Relaxed structures from a DFT study of imidazole adsorbed on α-cristobalite SiO2(101) with 4.9 single silanols per nm²

They can include metastable forms and reference structures, such as a clean host or a free molecule. Learned potentials proposed many of the starting structures, and made any amorphous part.

A slab (C3H20N2O64Si32), relaxed in r2SCAN+rVV10 with the first 40 atoms held:
121
Lattice="12.8567 0 0 -2.0524 12.6918 0 0 0 29" pbc="T T F"
H 7.08 2.814 5
H 3.353 5.987 5
H -0.375 9.16 5
H 8.755 12.333 5
H 1.73 0.184 5.474
H 10.859 3.357 5.474
H 7.132 6.53 5.474
H 3.405 9.703 5.474
O 5.86 1.102 6.332
O 2.133 4.275 6.332
O 11.262 7.448 6.332
O 7.535 10.621 6.332
Si 6.589 2.542 6.355
Si 2.862 5.715 6.355
Si -0.866 8.888 6.355
Si 8.264 12.061 6.355
Si 2.254 0.294 6.843
O 9.267 0.518 6.773
Si 11.383 3.467 6.843
O 5.539 3.691 6.773
Si 7.656 6.64 6.843
O 1.812 6.864 6.773
Si 3.929 9.813 6.843
O 10.941 10.037 6.773
O 0 2.816 6.898
O 9.129 5.989 6.898
O 5.402 9.162 6.898
O 1.675 12.335 6.898
Si 5.232 0.017 7.345
O 2.383 1.84 7.29
Si 1.505 3.19 7.345
O 11.512 5.013 7.29
Si 10.634 6.363 7.345
O 7.785 8.186 7.29
Si 6.907 9.536 7.345
O 4.058 11.358 7.29
O 7.806 2.577 7.414
O 4.078 5.75 7.414
O 0.351 8.923 7.414
O 9.48 12.096 7.414
Si 9.107 1.721 7.847
O 10.409 2.675 7.865
Si 5.378 4.89 7.855
O 6.679 5.847 7.863
Si 1.649 8.065 7.855
O 2.953 9.019 7.864
Si 10.778 11.239 7.854
O -0.773 12.19 7.864
O 5.257 0.644 8.829
O 1.537 3.833 8.819
O 10.668 7.01 8.821
O 6.904 10.165 8.835
O 8.918 1.149 9.345
O 5.198 4.304 9.351
O 1.446 7.502 9.356
O 10.562 10.687 9.356
O 9.212 5.329 10.209
Si 4.585 0.414 10.272
O 0.133 2.145 10.259
Si 0.881 3.579 10.265
Si 9.992 6.749 10.255
O 5.463 8.516 10.287
Si 6.255 9.927 10.292
O 1.727 11.7 10.274
O 3.583 1.638 10.591
O -0.159 4.773 10.582
O 8.964 7.946 10.591
O 5.248 11.142 10.65
Si 9.427 1.361 10.865
Si 5.679 4.515 10.886
Si 1.918 7.689 10.896
Si 11.053 10.864 10.89
O 10.89 0.732 11.094
O 7.158 3.916 11.13
O 3.388 7.068 11.115
O -0.332 10.232 11.075
O 9.545 2.923 11.26
O 5.777 6.082 11.251
O 2.031 9.251 11.3
O -1.676 12.415 11.327
O 5.747 0.42 11.397
Si 12.433 1.132 11.401
O 2.051 3.634 11.38
Si 8.704 4.299 11.357
O 11.141 6.751 11.394
Si 4.928 7.449 11.393
O 7.432 9.937 11.403
Si 1.202 10.631 11.382
Si -0.393 5.883 11.741
Si 8.747 9.062 11.748
O 8.364 0.603 11.823
Si 3.358 2.751 11.751
O 4.651 3.716 11.847
O 0.869 6.89 11.836
O 10.02 10.052 11.836
Si 5.042 12.301 11.762
O -0.172 1.883 12.816
O 8.936 4.997 12.816
O 5.085 8.074 12.882
O 1.468 11.235 12.87
H 1.257 12.161 13.038
H 9.853 4.99 13.13
O -0.737 5.125 13.142
O 3.081 1.988 13.163
H -0.4 4.224 13.238
H 8.687 7.384 13.227
H 5.985 8.2 13.204
O 8.43 8.311 13.162
O 4.903 11.684 13.267
H 2.148 1.994 13.416
H 4.081 11.216 13.455
H 12.24 1.419 13.619
H 9.49 1.457 14.209
C 10.054 0.57 14.444
H 6.458 11.84 14.433
N 11.367 0.499 14.573
N 7.433 12.054 14.619
C 9.597 11.869 14.829
C 8.436 11.149 14.858
H 8.242 10.101 15.002
H 10.607 11.521 14.965

A slab (C3H20N2O64Si32), relaxed in r2SCAN+rVV10 with the first 40 atoms held:
121
Lattice="12.8567 0 0 -2.0524 12.6918 0 0 0 29" pbc="T T F"
H 7.08 2.814 5
H 3.353 5.987 5
H -0.375 9.16 5
H 8.755 12.333 5
H 1.73 0.184 5.474
H 10.859 3.357 5.474
H 7.132 6.53 5.474
H 3.405 9.703 5.474
O 5.86 1.102 6.332
O 2.133 4.275 6.332
O 11.262 7.448 6.332
O 7.535 10.621 6.332
Si 6.589 2.542 6.355
Si 2.862 5.715 6.355
Si -0.866 8.888 6.355
Si 8.264 12.061 6.355
Si 2.254 0.294 6.843
O 9.267 0.518 6.773
Si 11.383 3.467 6.843
O 5.539 3.691 6.773
Si 7.656 6.64 6.843
O 1.812 6.864 6.773
Si 3.929 9.813 6.843
O 10.941 10.037 6.773
O 0 2.816 6.898
O 9.129 5.989 6.898
O 5.402 9.162 6.898
O 1.675 12.335 6.898
Si 5.232 0.017 7.345
O 2.383 1.84 7.29
Si 1.505 3.19 7.345
O 11.512 5.013 7.29
Si 10.634 6.363 7.345
O 7.785 8.186 7.29
Si 6.907 9.536 7.345
O 4.058 11.358 7.29
O 7.806 2.577 7.414
O 4.078 5.75 7.414
O 0.351 8.923 7.414
O 9.48 12.096 7.414
Si 9.107 1.721 7.847
O 10.408 2.676 7.864
Si 5.377 4.89 7.856
O 6.679 5.847 7.863
Si 1.649 8.064 7.855
O 2.953 9.019 7.864
Si 10.778 11.239 7.853
O -0.773 12.189 7.864
O 5.255 0.641 8.831
O 1.543 3.84 8.816
O 10.664 7.004 8.825
O 6.906 10.17 8.831
O 8.924 1.146 9.344
O 5.197 4.309 9.354
O 1.446 7.5 9.355
O 10.559 10.684 9.354
O 0.138 2.144 10.236
O 9.196 5.342 10.225
Si 4.587 0.412 10.277
Si 0.883 3.58 10.257
Si 9.993 6.752 10.264
O 5.476 8.51 10.28
Si 6.253 9.929 10.285
O 1.725 11.7 10.281
O 3.587 1.637 10.598
O -0.16 4.772 10.576
O 8.985 7.965 10.604
O 5.235 11.134 10.639
Si 9.429 1.363 10.867
Si 5.675 4.516 10.891
Si 1.92 7.689 10.894
Si 11.056 10.874 10.884
O 10.895 0.737 11.099
O 7.152 3.912 11.135
O 3.392 7.073 11.112
O -0.337 10.228 11.071
O 9.545 2.929 11.246
O 5.776 6.082 11.261
O 2.028 9.25 11.3
O -1.661 12.428 11.305
O 5.752 0.415 11.4
Si 12.44 1.14 11.388
O 2.047 3.631 11.377
Si 8.697 4.297 11.366
O 11.144 6.745 11.402
Si 4.932 7.453 11.392
O 7.432 9.955 11.393
Si 1.196 10.628 11.384
Si -0.387 5.878 11.739
Si 8.748 9.086 11.75
O 8.369 0.594 11.817
Si 3.354 2.752 11.755
O 0.874 6.884 11.835
O 10.009 10.095 11.846
Si 5.048 12.292 11.757
O 4.645 3.719 11.852
O -0.156 1.88 12.803
O 8.93 4.983 12.829
O 5.084 8.094 12.875
O 1.454 11.224 12.875
H 1.252 12.15 13.05
O -0.715 5.108 13.14
O 3.073 1.996 13.17
H -0.367 4.209 13.211
H 9.841 4.938 13.152
H 5.981 8.228 13.203
O 8.414 8.371 13.174
H 8.732 7.471 13.304
O 4.924 11.656 13.257
H 2.135 1.974 13.404
H 4.179 11.063 13.403
H 12.045 1.651 13.57
H 8.451 12.007 13.952
C 10.147 0.237 14.386
N 10.848 1.347 14.525
H 6.077 12.447 14.659
N 8.888 0.406 14.831
C 9.988 2.274 15.065
C 8.761 1.704 15.252
H 10.307 3.279 15.29
H 7.834 2.095 15.633

A slab (C3H20N2O64Si32), relaxed in r2SCAN+rVV10 with the first 40 atoms held:
121
Lattice="12.8567 0 0 -2.0524 12.6918 0 0 0 29" pbc="T T F"
H 7.08 2.814 5
H 3.353 5.987 5
H -0.375 9.16 5
H 8.755 12.333 5
H 1.73 0.184 5.474
H 10.859 3.357 5.474
H 7.132 6.53 5.474
H 3.405 9.703 5.474
O 5.86 1.102 6.332
O 2.133 4.275 6.332
O 11.262 7.448 6.332
O 7.535 10.621 6.332
Si 6.589 2.542 6.355
Si 2.862 5.715 6.355
Si -0.866 8.888 6.355
Si 8.264 12.061 6.355
Si 2.254 0.294 6.843
O 9.267 0.518 6.773
Si 11.383 3.467 6.843
O 5.539 3.691 6.773
Si 7.656 6.64 6.843
O 1.812 6.864 6.773
Si 3.929 9.813 6.843
O 10.941 10.037 6.773
O 0 2.816 6.898
O 9.129 5.989 6.898
O 5.402 9.162 6.898
O 1.675 12.335 6.898
Si 5.232 0.017 7.345
O 2.383 1.84 7.29
Si 1.505 3.19 7.345
O 11.512 5.013 7.29
Si 10.634 6.363 7.345
O 7.785 8.186 7.29
Si 6.907 9.536 7.345
O 4.058 11.358 7.29
O 7.806 2.577 7.414
O 4.078 5.75 7.414
O 0.351 8.923 7.414
O 9.48 12.096 7.414
Si 1.653 8.067 7.848
Si 9.1 1.718 7.851
O 10.408 2.669 7.867
Si 5.378 4.894 7.852
O 6.682 5.846 7.863
O 2.954 9.021 7.864
Si 10.779 11.237 7.856
O -0.775 12.193 7.865
O 5.27 0.661 8.821
O 1.504 3.792 8.848
O 10.665 6.994 8.827
O 6.952 10.184 8.816
O 8.859 1.149 9.342
O 1.471 7.497 9.349
O 5.174 4.341 9.353
O 10.593 10.665 9.358
O 5.564 8.474 10.24
O 1.78 11.663 10.212
Si 4.61 0.393 10.263
O 0.082 2.159 10.342
Si 0.898 3.559 10.328
O 9.25 5.31 10.27
Si 10.019 6.736 10.276
Si 6.305 9.912 10.26
O 3.583 1.584 10.614
O 8.99 7.931 10.617
O 5.256 11.092 10.59
O -0.109 4.775 10.687
Si 9.374 1.304 10.867
Si 5.69 4.516 10.879
Si 1.997 7.703 10.866
Si 11.084 10.839 10.893
O 10.843 0.649 10.997
O 7.163 3.881 11.044
O 3.463 7.075 11.079
O -0.286 10.248 11.101
O 9.515 2.857 11.3
O 5.819 6.068 11.318
O 2.108 9.265 11.267
O -1.694 12.395 11.324
O 5.768 0.386 11.391
Si 12.354 1.07 11.383
O 2.085 3.563 11.422
Si 8.7 4.247 11.37
O 11.191 6.759 11.389
Si 5.007 7.469 11.388
O 7.479 9.959 11.37
Si 1.256 10.634 11.352
Si 5.028 12.202 11.747
O 8.353 0.507 11.839
Si 3.411 2.703 11.781
O 4.668 3.714 11.833
Si -0.323 5.95 11.779
O 0.946 6.943 11.835
Si 8.77 9.063 11.759
O 10.074 10.013 11.851
O 12.463 1.76 12.85
O 5.257 8.226 12.801
O 1.441 11.332 12.817
O 8.963 4.845 12.863
H 8.729 5.763 13.038
H 2.35 11.373 13.145
H 3.131 1.02 13.21
O 3.268 1.974 13.222
O 8.477 8.33 13.183
H 4.992 10.529 13.221
O 4.695 11.446 13.151
O -0.48 5.363 13.294
H 7.536 8.318 13.407
H 11.564 4.877 13.471
H 12.322 1.211 13.623
H 4.807 7.765 13.604
H 2.057 7.797 14.252
H 1.101 5.471 14.432
C 2.632 6.908 14.455
N 2.078 5.69 14.605
N 3.948 6.845 14.561
C 3.091 4.788 14.805
C 4.244 5.518 14.777
H 2.909 3.733 14.913
H 5.26 5.175 14.883

A slab (C3H20N2O64Si32), relaxed in r2SCAN+rVV10 with the first 40 atoms held:
121
Lattice="12.8567 0 0 -2.0524 12.6918 0 0 0 29" pbc="T T F"
H 7.08 2.814 5
H 3.353 5.987 5
H -0.375 9.16 5
H 8.755 12.333 5
H 1.73 0.184 5.474
H 10.859 3.357 5.474
H 7.132 6.53 5.474
H 3.405 9.703 5.474
O 5.86 1.102 6.332
O 2.133 4.275 6.332
O 11.262 7.448 6.332
O 7.535 10.621 6.332
Si 6.589 2.542 6.355
Si 2.862 5.715 6.355
Si -0.866 8.888 6.355
Si 8.264 12.061 6.355
Si 2.254 0.294 6.843
O 9.267 0.518 6.773
Si 11.383 3.467 6.843
O 5.539 3.691 6.773
Si 7.656 6.64 6.843
O 1.812 6.864 6.773
Si 3.929 9.813 6.843
O 10.941 10.037 6.773
O 0 2.816 6.898
O 9.129 5.989 6.898
O 5.402 9.162 6.898
O 1.675 12.335 6.898
Si 5.232 0.017 7.345
O 2.383 1.84 7.29
Si 1.505 3.19 7.345
O 11.512 5.013 7.29
Si 10.634 6.363 7.345
O 7.785 8.186 7.29
Si 6.907 9.536 7.345
O 4.058 11.358 7.29
O 7.806 2.577 7.414
O 4.078 5.75 7.414
O 0.351 8.923 7.414
O 9.48 12.096 7.414
Si 1.653 8.069 7.844
Si 9.106 1.719 7.854
O 10.408 2.676 7.864
Si 5.376 4.893 7.854
O 6.682 5.844 7.864
O 2.953 9.024 7.865
Si 10.774 11.236 7.851
O -0.775 12.187 7.865
O 5.27 0.625 8.841
O 1.502 3.824 8.834
O 10.668 6.992 8.828
O 6.945 10.184 8.817
O 1.479 7.492 9.34
O 10.541 10.648 9.336
O 8.921 1.152 9.353
O 5.162 4.342 9.358
O 5.555 8.48 10.239
Si 4.634 0.39 10.302
O 0.144 2.112 10.282
Si 0.881 3.551 10.297
O 9.208 5.329 10.255
Si 10.007 6.737 10.272
Si 6.3 9.918 10.265
O 1.744 11.696 10.294
O 3.641 1.62 10.629
O 8.994 7.944 10.612
O 5.263 11.103 10.606
O -0.165 4.724 10.688
Si 9.414 1.338 10.886
Si 5.68 4.527 10.882
Si 1.985 7.693 10.861
Si 11.078 10.812 10.854
O 7.144 3.874 11.05
O -0.306 10.164 10.978
O 10.889 0.717 11.091
O 3.454 7.071 11.096
O 9.522 2.899 11.294
O 5.821 6.081 11.306
O 2.085 9.249 11.285
O -1.647 12.368 11.261
O 5.788 0.373 11.433
Si 12.434 1.06 11.388
O 2.07 3.601 11.393
Si 8.678 4.269 11.367
O 11.172 6.732 11.394
Si 4.998 7.475 11.387
O 7.475 9.954 11.375
Si 1.202 10.602 11.353
O 8.373 0.547 11.83
Si 3.388 2.742 11.766
Si -0.342 5.917 11.768
O 0.931 6.905 11.798
Si 8.772 9.068 11.76
O 10.076 10.018 11.849
Si 5.072 12.212 11.779
O 4.645 3.755 11.861
O 5.245 8.214 12.808
O 1.316 11.275 12.832
O -0.265 1.694 12.873
O 8.925 4.879 12.855
H 8.696 5.8 13.025
H 0.635 1.813 13.201
O 3.046 2.033 13.191
O 8.492 8.325 13.182
H 5.082 10.522 13.206
O 4.886 11.467 13.207
O -0.449 5.361 13.3
H 3.447 1.174 13.361
H 7.559 8.323 13.432
H 11.684 4.751 13.479
H 4.537 8.109 13.536
H 1.532 10.665 13.546
H 2.707 6.018 13.927
C 2.445 6.97 14.361
N 3.248 8.008 14.491
H 0.41 6.643 14.676
N 1.207 7.255 14.809
C 2.484 9.011 15.043
C 1.206 8.557 15.239
H 2.91 9.971 15.29
H 0.328 9.023 15.652
